Relaxed structures: Ca3W2N6

In Ca3W2N6, every Ca atom was replaced by Mg, Ba or Pb. Each began in the structure of Ca3W2N6, and the atoms and the lattice relaxed within its symmetry.

Ca3W2N6 (I4/mmm), relaxed in PBEsol:
{"group": "I4/mmm", "cell": {"a": 3.873, "c": 19.521}, "sites": [["Ca", "2a", 0, 0, 0], ["Ca", "4e", 0, 0, 0.1822], ["N", "4e", 0, 0, 0.3037], ["N", "8g", 0, 0.5, 0.083], ["W", "4e", 0, 0, 0.3965]]}

Ca3W2N6 (I4/mmm), relaxed in HSE06:
{"group": "I4/mmm", "cell": {"a": 3.878, "c": 19.678}, "sites": [["Ca", "2a", 0, 0, 0], ["Ca", "4e", 0, 0, 0.1821], ["N", "4e", 0, 0, 0.3044], ["N", "8g", 0, 0.5, 0.084], ["W", "4e", 0, 0, 0.3956]]}

Mg3W2N6 (I4/mmm), unstable to distortion according to a learned potential, relaxed in PBEsol:
{"group": "I4/mmm", "cell": {"a": 3.855, "c": 17.728}, "sites": [["Mg", "2a", 0, 0, 0], ["Mg", "4e", 0, 0, 0.1769], ["N", "4e", 0, 0, 0.2908], ["N", "8g", 0, 0.5, 0.0846], ["W", "4e", 0, 0, 0.3909]]}

Mg3W2N6 (I4/mmm), unstable to distortion according to a learned potential, relaxed in HSE06:
{"group": "I4/mmm", "cell": {"a": 3.861, "c": 17.645}, "sites": [["Mg", "2a", 0, 0, 0], ["Mg", "4e", 0, 0, 0.1757], ["N", "4e", 0, 0, 0.2902], ["N", "8g", 0, 0.5, 0.086], ["W", "4e", 0, 0, 0.3895]]}

Ba3W2N6 (I4/mmm), unstable to distortion according to a learned potential, relaxed in PBEsol:
{"group": "I4/mmm", "cell": {"a": 3.998, "c": 22.36}, "sites": [["Ba", "2a", 0, 0, 0], ["Ba", "4e", 0, 0, 0.1834], ["N", "4e", 0, 0, 0.3146], ["N", "8g", 0, 0.5, 0.0885], ["W", "4e", 0, 0, 0.3956]]}

Ba3W2N6 (I4/mmm), unstable to distortion according to a learned potential, relaxed in HSE06:
{"group": "I4/mmm", "cell": {"a": 4.013, "c": 22.551}, "sites": [["Ba", "2a", 0, 0, 0], ["Ba", "4e", 0, 0, 0.1821], ["N", "4e", 0, 0, 0.3162], ["N", "8g", 0, 0.5, 0.0886], ["W", "4e", 0, 0, 0.3954]]}

Pb3W2N6 (I4/mmm), unstable to distortion according to a learned potential, relaxed in r2SCAN:
{"group": "I4/mmm", "cell": {"a": 3.952, "c": 21.788}, "sites": [["N", "4e", 0, 0, 0.3133], ["N", "8g", 0, 0.5, 0.0854], ["Pb", "2a", 0, 0, 0], ["Pb", "4e", 0, 0, 0.1811], ["W", "4e", 0, 0, 0.396]]}

Pb3W2N6 (I4/mmm), unstable to distortion according to a learned potential, relaxed in HSE06:
{"group": "I4/mmm", "cell": {"a": 3.951, "c": 21.89}, "sites": [["N", "4e", 0, 0, 0.3151], ["N", "8g", 0, 0.5, 0.0851], ["Pb", "2a", 0, 0, 0], ["Pb", "4e", 0, 0, 0.1778], ["W", "4e", 0, 0, 0.3965]]}

Pb3W2N6 (I4/mmm), held on the lattice of Ca3W2N6, relaxed in PBEsol:
{"group": "I4/mmm", "cell": {"a": 3.873, "c": 19.521}, "sites": [["N", "4e", 0, 0, 0.3068], ["N", "8g", 0, 0.5, 0.0804], ["Pb", "2a", 0, 0, 0], ["Pb", "4e", 0, 0, 0.1838], ["W", "4e", 0, 0, 0.399]]}

Pb3W2N6 (I4/mmm), held on the lattice of Ca3W2N6, relaxed in r2SCAN:
{"group": "I4/mmm", "cell": {"a": 3.885, "c": 19.674}, "sites": [["N", "4e", 0, 0, 0.3074], ["N", "8g", 0, 0.5, 0.0813], ["Pb", "2a", 0, 0, 0], ["Pb", "4e", 0, 0, 0.1842], ["W", "4e", 0, 0, 0.3985]]}

Pb3W2N6 (I4/mmm), held on the lattice of Ca3W2N6, relaxed in HSE06:
{"group": "I4/mmm", "cell": {"a": 3.878, "c": 19.68}, "sites": [["N", "4e", 0, 0, 0.3077], ["N", "8g", 0, 0.5, 0.082], ["Pb", "2a", 0, 0, 0], ["Pb", "4e", 0, 0, 0.1835], ["W", "4e", 0, 0, 0.3981]]}
